Relaxed structures from a DFT study of Ti substituting for Si at the metastable form of the coincidence interface of C54 TiSi2(001) with N-terminated TiN(111)

They can include metastable forms and reference structures, such as a clean host or a free molecule. Learned potentials proposed many of the starting structures, and made any amorphous part.

A periodic cell (N76Si79Ti98), relaxed in r2SCAN with the first 59 atoms held:
253
Lattice="11.873 4.1324 0 2.3153 12.3972 0 0.2345 0.0124 21.0248" pbc="T T T"
Ti 6.356 7.856 17.347
Ti 3.435 8.077 17.347
Ti 5.11 10.427 17.323
Ti 6.681 12.847 17.29
Ti 1.513 0.639 17.364
Ti 5.979 2.877 17.383
Ti 3.102 3.053 17.412
Ti 10.534 5.026 17.408
Ti 7.616 5.262 17.356
Ti 4.733 5.464 17.391
Ti 12.098 7.407 17.391
Ti 9.21 7.651 17.359
Ti 10.799 10.035 17.421
Ti 7.928 10.238 17.39
Ti 2.23 10.663 17.45
Ti 9.538 12.677 17.424
Ti 11.206 15.053 17.409
Ti 1.791 5.681 17.458
Ti 12.423 12.433 17.457
N 4.486 2.087 18.432
N 7.726 6.929 18.438
N 1.609 2.26 18.488
N 6.113 4.529 18.548
N 10.602 6.675 18.456
N 1.984 7.333 18.47
N 6.452 9.472 18.51
N 5.291 12.108 18.544
N 3.703 9.65 18.623
N 10.833 11.763 18.592
N 7.948 11.984 18.611
N 9.711 14.342 18.601
N 14.264 16.41 18.648
N 9.004 4.4 18.669
N 12.093 9.033 18.698
N 9.258 9.31 18.657
N 12.606 14.183 18.709
N 4.814 7.095 19.03
N 3.217 4.712 19.062
Si 6.618 12.36 19.894
Si 4.128 8.533 19.989
Ti 9.077 11.016 20.009
Ti 4.155 11.219 19.973
Si 8.97 5.514 20.142
Si 1.839 1.852 20.22
Ti 4.311 2.91 20.194
Si 4.253 5.746 20.193
Ti 6.744 7.011 20.166
Ti 11.431 7.12 20.215
Si 9.136 8.355 20.225
Si 6.536 9.832 20.239
Si 9.004 14.188 20.235
Ti 11.276 15.274 20.156
Si 6.627 4.293 20.251
Si 11.645 4.557 20.297
Si 11.561 9.672 20.328
Si 11.361 12.067 20.288
Si 13.204 13.62 20.29
Si 1.997 4.238 20.426
Ti 1.834 7.019 20.368
Ti 2.794 9.058 1.205
Si 7.553 11.787 1.231
Ti 5.244 13.237 1.194
Ti 9.983 4.94 1.295
Ti 5.228 4.977 1.296
Si 5.198 7.701 1.302
Ti 7.585 9.06 1.252
Si 5.213 10.565 1.282
Si 2.766 11.766 1.294
Ti 9.937 13.19 1.252
Si 5.271 2.231 1.385
Si 0.552 2.261 1.429
Si 7.56 3.533 1.366
Si 2.886 3.573 1.409
Si 2.917 6.329 1.373
Si 7.679 6.358 1.371
Si 9.951 7.646 1.41
Si 9.973 10.423 1.355
Si 12.345 14.667 1.358
Ti 12.398 9.079 1.462
Si 12.278 11.756 1.516
Si 5.287 6.365 3.439
Si 2.791 7.724 3.441
Ti 5.214 9.099 3.4
Si 2.884 10.467 3.447
Si 7.638 10.477 3.418
Si 5.165 11.829 3.395
Ti 7.579 13.187 3.436
Ti 0.492 0.787 3.464
Si 2.903 2.165 3.46
Si 5.231 3.551 3.46
Si 9.945 3.563 3.522
Ti 7.634 4.936 3.498
Ti 2.86 4.966 3.501
Si 10.039 6.326 3.5
Si 7.604 7.685 3.458
Si 12.319 7.661 3.547
Ti 9.99 9.073 3.52
Si 9.916 11.804 3.46
Ti 12.323 13.238 3.515
Si 10 14.598 3.468
Si 12.387 10.474 3.574
Ti 4.029 7.036 5.542
Si 6.44 8.393 5.526
Si 4.069 1.479 5.594
Ti 1.715 2.901 5.622
Ti 6.444 2.899 5.608
Si 4.105 4.263 5.567
Si 6.398 5.613 5.605
Ti 8.812 7.016 5.634
Si 3.995 9.697 5.572
Si 8.741 9.741 5.638
Ti 6.39 11.155 5.557
Ti 11.127 11.16 5.637
Si 4.069 12.54 5.551
Si 8.797 12.575 5.633
Ti 13.542 15.264 5.636
Si 8.849 4.299 5.697
Si 1.646 5.61 5.671
Si 11.204 5.611 5.662
Si 1.699 8.417 5.667
Si 11.192 8.442 5.698
Si 11.084 13.863 5.678
Si 1.778 1.476 7.634
Si 3.978 5.609 7.576
Si 6.406 9.668 7.643
Ti 4.048 2.92 7.718
Ti 6.408 6.979 7.693
Ti 4.098 11.098 7.65
Si 11.358 4.247 7.788
Si 6.399 4.324 7.833
Si 8.882 5.65 7.83
Ti 1.73 6.982 7.805
Ti 11.192 7.047 7.807
Si 4.215 8.275 7.815
Si 8.544 8.372 7.772
Si 11.391 9.823 7.806
Ti 8.708 11.122 7.776
Si 11.113 12.521 7.804
Si 6.428 12.555 7.798
Si 8.701 13.866 7.805
Si 13.352 13.902 7.85
Ti 11.081 15.282 7.827
Si 1.662 4.215 7.924
Si 9.759 9.289 9.454
Si 3.205 9.627 9.469
Si 5.885 10.905 9.704
Ti 4.81 5.553 9.893
Ti 3.795 12.802 9.867
Ti 5.997 2.815 10.015
Ti 10.475 5.043 9.994
Ti 7.598 5.316 9.977
Si 9.428 11.841 10.022
Ti 12.429 12.508 10.031
Si 3.181 3.083 10.081
Si 1.756 5.771 10.117
Si 12.078 7.421 10.146
Si 6.354 7.806 10.123
Si 11.179 15.023 10.267
N 1.666 2.413 10.921
N 6.355 9.478 10.863
N 3.135 4.737 10.951
N 11.869 4.115 11.143
N 6.097 4.521 11.124
N 4.926 7.138 11.143
N 12.348 8.998 11.064
N 10.862 11.756 11.103
N 5.239 12.012 11.067
N 4.422 2.219 11.156
N 8.979 4.262 11.165
N 10.755 6.712 11.188
N 7.652 6.97 11.156
N 1.873 7.247 11.181
N 9.425 9.279 11.181
N 3.487 9.662 11.185
N 8.174 11.921 11.242
N 12.441 14.136 11.22
N 9.749 14.367 11.192
Ti 3.061 1.342 12.345
Ti 9.14 6.027 12.337
Ti 7.899 8.582 12.33
Ti 4.904 8.784 12.341
Ti 6.622 11.191 12.328
Ti 3.66 11.374 12.326
Ti 7.464 3.659 12.44
Ti 4.639 3.852 12.441
Ti 6.219 6.146 12.44
Ti 3.323 6.457 12.37
Ti 10.723 8.346 12.407
Ti 2.014 8.991 12.37
Ti 12.242 10.751 12.429
Ti 8.17 13.589 12.351
Ti 12.74 15.775 12.408
Ti 1.756 4.022 12.516
Ti 12.042 5.719 12.462
Ti 9.489 10.948 12.466
Ti 10.993 13.371 12.505
N 1.526 0.653 13.616
N 5.995 2.865 13.645
N 3.123 3.053 13.633
N 10.509 5.045 13.634
N 1.841 5.68 13.649
N 9.226 7.65 13.628
N 6.335 7.864 13.607
N 3.43 8.066 13.622
N 7.945 10.227 13.615
N 5.072 10.44 13.575
N 2.188 10.658 13.635
N 6.697 12.845 13.608
N 7.646 5.271 13.667
N 4.702 5.482 13.661
N 12.128 7.424 13.654
N 10.835 10.008 13.696
N 12.422 12.402 13.665
N 9.551 12.643 13.687
N 11.195 15.049 13.685
Ti 8.069 11.912 14.844
Ti 5.173 12.103 14.814
Ti 4.482 2.151 14.865
Ti 1.621 2.344 14.898
Ti 9.016 4.303 14.897
Ti 6.107 4.527 14.933
Ti 3.239 4.741 14.922
Ti 10.63 6.701 14.876
Ti 7.715 6.913 14.861
Ti 4.838 7.111 14.869
Ti 1.952 7.308 14.919
Ti 12.223 9.082 14.919
Ti 9.334 9.314 14.879
Ti 6.449 9.512 14.866
Ti 3.573 9.72 14.864
Ti 12.58 14.065 14.93
Ti 9.691 14.315 14.923
Ti 14.197 16.453 14.912
Ti 10.957 11.689 14.966
N 2.994 1.401 16.099
N 7.509 3.581 16.144
N 12.003 5.735 16.13
N 9.128 5.973 16.134
N 6.21 6.184 16.137
N 10.72 8.38 16.144
N 7.822 8.58 16.105
N 4.957 8.771 16.088
N 6.574 11.172 16.067
N 3.707 11.373 16.131
N 8.183 13.596 16.107
N 4.599 3.806 16.155
N 1.734 4.013 16.159
N 3.331 6.389 16.171
N 2.072 8.995 16.162
N 12.327 10.749 16.198
N 9.425 10.985 16.171
N 11.06 13.377 16.177
N 12.711 15.739 16.168

A periodic cell (N76Si80Ti97), relaxed in r2SCAN with the first 59 atoms held:
253
Lattice="11.873 4.1324 0 2.3153 12.3972 0 0.2345 0.0124 21.0248" pbc="T T T"
Ti 6.356 7.856 17.347
Ti 3.435 8.077 17.347
Ti 5.11 10.427 17.323
Ti 6.681 12.847 17.29
Ti 1.513 0.639 17.364
Ti 5.979 2.877 17.383
Ti 3.102 3.053 17.412
Ti 10.534 5.026 17.408
Ti 7.616 5.262 17.356
Ti 4.733 5.464 17.391
Ti 12.098 7.407 17.391
Ti 9.21 7.651 17.359
Ti 10.799 10.035 17.421
Ti 7.928 10.238 17.39
Ti 2.23 10.663 17.45
Ti 9.538 12.677 17.424
Ti 11.206 15.053 17.409
Ti 1.791 5.681 17.458
Ti 12.423 12.433 17.457
N 4.486 2.087 18.432
N 7.726 6.929 18.438
N 1.609 2.26 18.488
N 6.113 4.529 18.548
N 10.602 6.675 18.456
N 1.984 7.333 18.47
N 6.452 9.472 18.51
N 5.291 12.108 18.544
N 3.703 9.65 18.623
N 10.833 11.763 18.592
N 7.948 11.984 18.611
N 9.711 14.342 18.601
N 14.264 16.41 18.648
N 9.004 4.4 18.669
N 12.093 9.033 18.698
N 9.258 9.31 18.657
N 12.606 14.183 18.709
N 4.814 7.095 19.03
N 3.217 4.712 19.062
Si 6.618 12.36 19.894
Si 4.128 8.533 19.989
Ti 9.077 11.016 20.009
Ti 4.155 11.219 19.973
Si 8.97 5.514 20.142
Si 1.839 1.852 20.22
Ti 4.311 2.91 20.194
Si 4.253 5.746 20.193
Ti 6.744 7.011 20.166
Ti 11.431 7.12 20.215
Si 9.136 8.355 20.225
Si 6.536 9.832 20.239
Si 9.004 14.188 20.235
Ti 11.276 15.274 20.156
Si 6.627 4.293 20.251
Si 11.645 4.557 20.297
Si 11.561 9.672 20.328
Si 11.361 12.067 20.288
Si 13.204 13.62 20.29
Si 1.997 4.238 20.426
Ti 1.834 7.019 20.368
Ti 2.785 9.049 1.208
Si 7.544 11.773 1.231
Ti 5.235 13.225 1.194
Ti 9.927 13.175 1.25
Ti 9.975 4.929 1.299
Ti 5.219 4.969 1.296
Si 5.189 7.692 1.306
Ti 7.576 9.045 1.257
Si 5.204 10.551 1.286
Si 2.757 11.757 1.296
Si 0.544 2.247 1.431
Si 5.262 2.219 1.381
Si 7.551 3.525 1.368
Si 2.878 3.562 1.407
Si 2.909 6.318 1.374
Si 7.673 6.346 1.381
Si 9.94 7.632 1.414
Si 9.966 10.407 1.356
Si 12.335 14.659 1.359
Ti 12.389 9.067 1.462
Si 12.269 11.743 1.514
Si 5.268 6.353 3.446
Si 2.774 7.71 3.443
Ti 5.199 9.084 3.412
Si 7.622 10.46 3.425
Si 5.144 11.816 3.396
Ti 7.564 13.174 3.433
Ti 0.467 0.776 3.473
Si 2.88 2.152 3.457
Si 5.209 3.542 3.451
Si 9.929 3.55 3.525
Ti 7.61 4.923 3.515
Ti 2.84 4.952 3.499
Si 10.014 6.313 3.516
Si 12.296 7.647 3.546
Si 7.588 7.667 3.475
Ti 9.971 9.057 3.526
Si 2.864 10.455 3.455
Si 9.9 11.786 3.457
Ti 12.306 13.224 3.512
Si 9.985 14.576 3.458
Si 12.367 10.46 3.572
Ti 4.002 7.016 5.548
Si 4.044 1.46 5.585
Ti 1.69 2.881 5.621
Ti 6.417 2.861 5.575
Si 4.083 4.241 5.561
Si 6.347 5.588 5.631
Si 6.424 8.371 5.552
Si 3.971 9.678 5.58
Si 8.714 9.712 5.644
Ti 6.365 11.133 5.556
Ti 11.104 11.134 5.637
Si 4.043 12.521 5.556
Si 8.775 12.548 5.63
Si 8.826 4.25 5.686
Si 1.621 5.586 5.665
Si 11.171 5.586 5.682
Ti 8.783 6.983 5.67
Si 1.675 8.395 5.659
Si 11.164 8.411 5.703
Si 11.057 13.835 5.673
Ti 13.515 15.243 5.654
Si 1.754 1.461 7.631
Si 3.934 5.579 7.576
Si 6.381 9.669 7.646
Ti 4.027 2.898 7.71
Ti 4.078 11.088 7.654
Si 6.393 4.224 7.779
Si 11.343 4.216 7.828
Ti 6.369 6.945 7.761
Ti 1.697 6.962 7.793
Ti 11.168 7.02 7.819
Si 4.171 8.263 7.818
Si 8.507 8.36 7.795
Si 11.366 9.789 7.798
Ti 8.685 11.101 7.78
Si 6.408 12.542 7.787
Si 11.099 12.494 7.805
Si 8.673 13.859 7.796
Ti 11.072 15.242 7.826
Si 1.636 4.204 7.92
Si 8.872 5.6 7.888
Si 13.339 13.864 7.852
Si 9.747 9.276 9.457
Si 3.194 9.644 9.482
Si 5.877 10.939 9.696
Si 7.457 5.668 9.824
Ti 4.822 5.558 9.857
Ti 3.758 12.807 9.866
Ti 6.039 2.824 10.002
Ti 10.397 5.049 10.019
Si 9.431 11.84 10.015
Ti 12.428 12.517 10.025
Si 3.183 3.088 10.075
Si 1.753 5.776 10.112
Si 12.07 7.421 10.148
Si 6.28 7.883 10.119
Si 11.195 15.051 10.29
N 1.661 2.416 10.921
N 3.148 4.743 10.939
N 6.356 9.509 10.879
N 6.283 4.612 10.974
N 4.447 2.248 11.132
N 11.849 4.124 11.144
N 7.64 6.943 11.107
N 4.928 7.148 11.141
N 12.348 9.001 11.06
N 10.862 11.76 11.098
N 5.232 12.034 11.058
N 8.989 4.235 11.232
N 10.741 6.717 11.188
N 1.875 7.251 11.176
N 9.423 9.279 11.184
N 3.492 9.666 11.193
N 8.177 11.931 11.237
N 12.452 14.14 11.224
N 9.756 14.374 11.19
Ti 3.068 1.358 12.335
Ti 7.902 8.601 12.322
Ti 6.624 11.201 12.32
Ti 3.666 11.384 12.331
Ti 8.172 13.61 12.339
Ti 4.655 3.875 12.423
Ti 9.162 6.013 12.373
Ti 6.226 6.155 12.447
Ti 3.331 6.458 12.358
Ti 10.726 8.347 12.41
Ti 4.902 8.792 12.358
Ti 2.02 8.989 12.372
Ti 12.243 10.757 12.426
Ti 12.768 15.764 12.43
Ti 7.487 3.654 12.463
Ti 1.765 4.029 12.506
Ti 12.046 5.726 12.458
Ti 9.491 10.956 12.463
Ti 10.991 13.376 12.499
N 1.536 0.661 13.612
N 5.995 2.869 13.643
N 3.137 3.066 13.621
N 10.516 5.044 13.638
N 1.845 5.684 13.643
N 12.136 7.43 13.65
N 9.225 7.65 13.623
N 6.343 7.867 13.599
N 3.432 8.066 13.624
N 7.944 10.229 13.607
N 5.075 10.447 13.577
N 2.201 10.65 13.649
N 6.701 12.852 13.599
N 7.647 5.273 13.672
N 4.706 5.486 13.655
N 10.837 10.012 13.694
N 12.422 12.403 13.664
N 9.552 12.647 13.685
N 11.203 15.048 13.694
Ti 8.069 11.911 14.839
Ti 5.176 12.109 14.816
Ti 4.488 2.159 14.851
Ti 1.623 2.346 14.893
Ti 9.015 4.309 14.898
Ti 6.11 4.53 14.93
Ti 3.247 4.744 14.909
Ti 10.635 6.707 14.879
Ti 7.717 6.915 14.861
Ti 4.845 7.109 14.859
Ti 1.956 7.307 14.921
Ti 12.227 9.084 14.916
Ti 9.334 9.31 14.87
Ti 6.449 9.51 14.862
Ti 3.575 9.722 14.869
Ti 12.58 14.069 14.926
Ti 9.688 14.321 14.914
Ti 14.201 16.462 14.911
Ti 10.96 11.688 14.971
N 2.998 1.405 16.095
N 7.51 3.583 16.143
N 12.007 5.739 16.13
N 9.13 5.975 16.135
N 6.212 6.184 16.136
N 10.722 8.383 16.144
N 7.824 8.58 16.104
N 4.959 8.771 16.089
N 6.575 11.172 16.064
N 3.708 11.376 16.132
N 8.184 13.595 16.104
N 4.601 3.808 16.151
N 1.738 4.016 16.156
N 3.334 6.389 16.17
N 2.071 8.996 16.161
N 12.329 10.749 16.198
N 9.425 10.985 16.168
N 11.06 13.379 16.175
N 12.713 15.742 16.167

A periodic cell (N76Si79Ti98), relaxed in r2SCAN with the first 59 atoms held:
253
Lattice="11.873 4.1324 0 2.3153 12.3972 0 0.2345 0.0124 21.0248" pbc="T T T"
Ti 6.356 7.856 17.347
Ti 3.435 8.077 17.347
Ti 5.11 10.427 17.323
Ti 6.681 12.847 17.29
Ti 1.513 0.639 17.364
Ti 5.979 2.877 17.383
Ti 3.102 3.053 17.412
Ti 10.534 5.026 17.408
Ti 7.616 5.262 17.356
Ti 4.733 5.464 17.391
Ti 12.098 7.407 17.391
Ti 9.21 7.651 17.359
Ti 10.799 10.035 17.421
Ti 7.928 10.238 17.39
Ti 2.23 10.663 17.45
Ti 9.538 12.677 17.424
Ti 11.206 15.053 17.409
Ti 1.791 5.681 17.458
Ti 12.423 12.433 17.457
N 4.486 2.087 18.432
N 7.726 6.929 18.438
N 1.609 2.26 18.488
N 6.113 4.529 18.548
N 10.602 6.675 18.456
N 1.984 7.333 18.47
N 6.452 9.472 18.51
N 5.291 12.108 18.544
N 3.703 9.65 18.623
N 10.833 11.763 18.592
N 7.948 11.984 18.611
N 9.711 14.342 18.601
N 14.264 16.41 18.648
N 9.004 4.4 18.669
N 12.093 9.033 18.698
N 9.258 9.31 18.657
N 12.606 14.183 18.709
N 4.814 7.095 19.03
N 3.217 4.712 19.062
Si 6.618 12.36 19.894
Si 4.128 8.533 19.989
Ti 9.077 11.016 20.009
Ti 4.155 11.219 19.973
Si 8.97 5.514 20.142
Si 1.839 1.852 20.22
Ti 4.311 2.91 20.194
Si 4.253 5.746 20.193
Ti 6.744 7.011 20.166
Ti 11.431 7.12 20.215
Si 9.136 8.355 20.225
Si 6.536 9.832 20.239
Si 9.004 14.188 20.235
Ti 11.276 15.274 20.156
Si 6.627 4.293 20.251
Si 11.645 4.557 20.297
Si 11.561 9.672 20.328
Si 11.361 12.067 20.288
Si 13.204 13.62 20.29
Si 1.997 4.238 20.426
Ti 1.834 7.019 20.368
Ti 2.788 9.049 1.209
Si 7.55 11.784 1.218
Ti 5.239 13.231 1.187
Ti 9.976 4.928 1.299
Ti 5.223 4.971 1.302
Si 5.192 7.689 1.307
Ti 7.579 9.046 1.25
Si 9.968 10.414 1.349
Si 5.201 10.554 1.276
Si 2.758 11.757 1.289
Ti 9.93 13.181 1.252
Si 5.265 2.232 1.385
Si 0.546 2.251 1.425
Si 7.552 3.523 1.372
Si 2.882 3.569 1.407
Si 2.909 6.319 1.378
Si 7.673 6.346 1.375
Si 9.942 7.627 1.405
Si 12.335 14.653 1.357
Ti 12.39 9.07 1.462
Si 12.276 11.747 1.516
Ti 5.205 9.092 3.399
Si 2.859 10.457 3.449
Si 7.62 10.465 3.393
Si 5.139 11.826 3.378
Ti 7.564 13.18 3.423
Ti 0.471 0.778 3.46
Si 2.885 2.161 3.452
Si 5.215 3.544 3.474
Si 9.94 3.543 3.518
Ti 7.614 4.926 3.505
Ti 2.85 4.953 3.503
Si 10.019 6.314 3.511
Si 5.272 6.358 3.458
Si 12.31 7.645 3.54
Si 2.793 7.706 3.455
Si 7.593 7.665 3.466
Ti 9.985 9.054 3.502
Si 9.915 11.793 3.451
Ti 12.31 13.223 3.518
Si 9.986 14.58 3.477
Si 12.378 10.461 3.573
Si 6.428 8.391 5.531
Ti 6.371 11.156 5.518
Si 4.046 12.537 5.543
Si 4.039 1.479 5.57
Ti 1.696 2.885 5.619
Ti 6.424 2.856 5.624
Si 8.833 4.219 5.646
Si 4.09 4.267 5.589
Si 6.364 5.568 5.63
Ti 4.026 7.026 5.595
Si 3.979 9.714 5.551
Si 8.717 9.744 5.563
Ti 11.109 11.115 5.642
Si 8.78 12.557 5.588
Si 1.629 5.577 5.663
Si 11.18 5.58 5.667
Ti 8.791 6.979 5.669
Si 1.69 8.389 5.654
Si 11.173 8.397 5.689
Si 11.077 13.816 5.702
Ti 13.517 15.241 5.658
Si 1.755 1.466 7.63
Si 3.928 5.574 7.646
Si 6.391 9.734 7.591
Ti 4.072 11.109 7.641
Ti 4.028 2.905 7.713
Ti 6.362 7.015 7.687
Si 8.579 8.451 7.745
Ti 8.676 11.104 7.681
Si 11.335 4.229 7.82
Si 8.823 5.479 7.831
Ti 1.668 6.943 7.774
Ti 11.165 6.992 7.802
Si 4.107 8.363 7.821
Si 11.321 9.722 7.808
Si 11.116 12.414 7.825
Si 6.396 12.527 7.769
Si 8.602 13.832 7.835
Ti 11.098 15.229 7.827
Si 1.644 4.217 7.911
Si 6.454 4.28 7.854
Si 13.361 13.822 7.852
Si 8.016 6.9 9.538
Si 9.608 9.632 9.503
Si 3.203 9.732 9.523
Si 5.818 10.985 9.694
Si 5.647 8.096 9.815
Ti 4.968 5.465 9.907
Ti 3.735 12.827 9.866
Ti 6.009 2.871 10.03
Ti 10.398 5.049 10.027
Ti 12.463 12.515 10.035
Ti 9.548 12.566 10.015
Si 3.195 3.098 10.08
Si 1.773 5.78 10.115
Si 12.097 7.422 10.15
Si 11.237 15.089 10.281
N 6.229 9.512 10.769
N 1.664 2.423 10.925
N 3.163 4.758 10.918
N 4.904 7.133 11.118
N 12.356 9.003 11.057
N 5.207 12.063 11.067
N 4.421 2.24 11.16
N 11.843 4.128 11.157
N 9.009 4.225 11.244
N 6.117 4.51 11.188
N 10.752 6.728 11.18
N 7.794 6.923 11.234
N 1.907 7.25 11.193
N 9.411 9.3 11.185
N 3.478 9.684 11.234
N 10.963 11.743 11.165
N 8.124 11.932 11.215
N 12.464 14.144 11.237
N 9.754 14.341 11.163
Ti 3.043 1.358 12.346
Ti 7.879 8.604 12.32
Ti 6.627 11.234 12.314
Ti 3.658 11.393 12.345
Ti 8.146 13.604 12.342
Ti 7.473 3.629 12.426
Ti 9.165 5.974 12.38
Ti 6.269 6.163 12.386
Ti 3.333 6.449 12.37
Ti 10.721 8.354 12.398
Ti 4.922 8.798 12.377
Ti 2.036 8.993 12.402
Ti 12.244 10.783 12.418
Ti 9.473 10.989 12.374
Ti 4.61 3.844 12.476
Ti 1.758 4.036 12.51
Ti 12.034 5.731 12.464
Ti 11.005 13.37 12.498
Ti 12.772 15.757 12.452
N 1.527 0.663 13.626
N 5.991 2.863 13.649
N 3.113 3.057 13.646
N 4.728 5.49 13.639
N 9.225 7.656 13.611
N 6.349 7.867 13.587
N 3.442 8.064 13.631
N 7.947 10.245 13.592
N 5.074 10.451 13.583
N 6.686 12.854 13.613
N 10.526 5.038 13.658
N 7.644 5.255 13.655
N 1.843 5.687 13.651
N 12.126 7.436 13.65
N 10.825 10.025 13.671
N 2.206 10.65 13.667
N 12.427 12.409 13.678
N 9.548 12.648 13.673
N 11.205 15.043 13.702
Ti 7.72 6.924 14.845
Ti 8.069 11.905 14.836
Ti 5.171 12.103 14.828
Ti 4.485 2.159 14.861
Ti 1.624 2.357 14.891
Ti 9.023 4.309 14.908
Ti 6.113 4.533 14.928
Ti 3.246 4.745 14.921
Ti 10.632 6.709 14.888
Ti 4.851 7.111 14.853
Ti 1.963 7.303 14.931
Ti 12.228 9.083 14.92
Ti 9.333 9.323 14.865
Ti 6.449 9.51 14.864
Ti 3.574 9.721 14.877
Ti 12.584 14.069 14.941
Ti 9.692 14.323 14.924
Ti 14.201 16.466 14.917
Ti 10.955 11.686 14.965
N 2.994 1.404 16.099
N 7.511 3.583 16.145
N 12.006 5.742 16.135
N 9.126 5.979 16.133
N 6.215 6.186 16.133
N 10.719 8.388 16.14
N 7.827 8.582 16.099
N 4.961 8.77 16.091
N 6.576 11.172 16.066
N 3.708 11.373 16.14
N 8.184 13.595 16.106
N 4.604 3.807 16.153
N 1.737 4.02 16.161
N 3.341 6.39 16.173
N 2.072 8.992 16.168
N 12.328 10.75 16.197
N 9.425 10.986 16.169
N 11.059 13.376 16.178
N 12.713 15.742 16.172
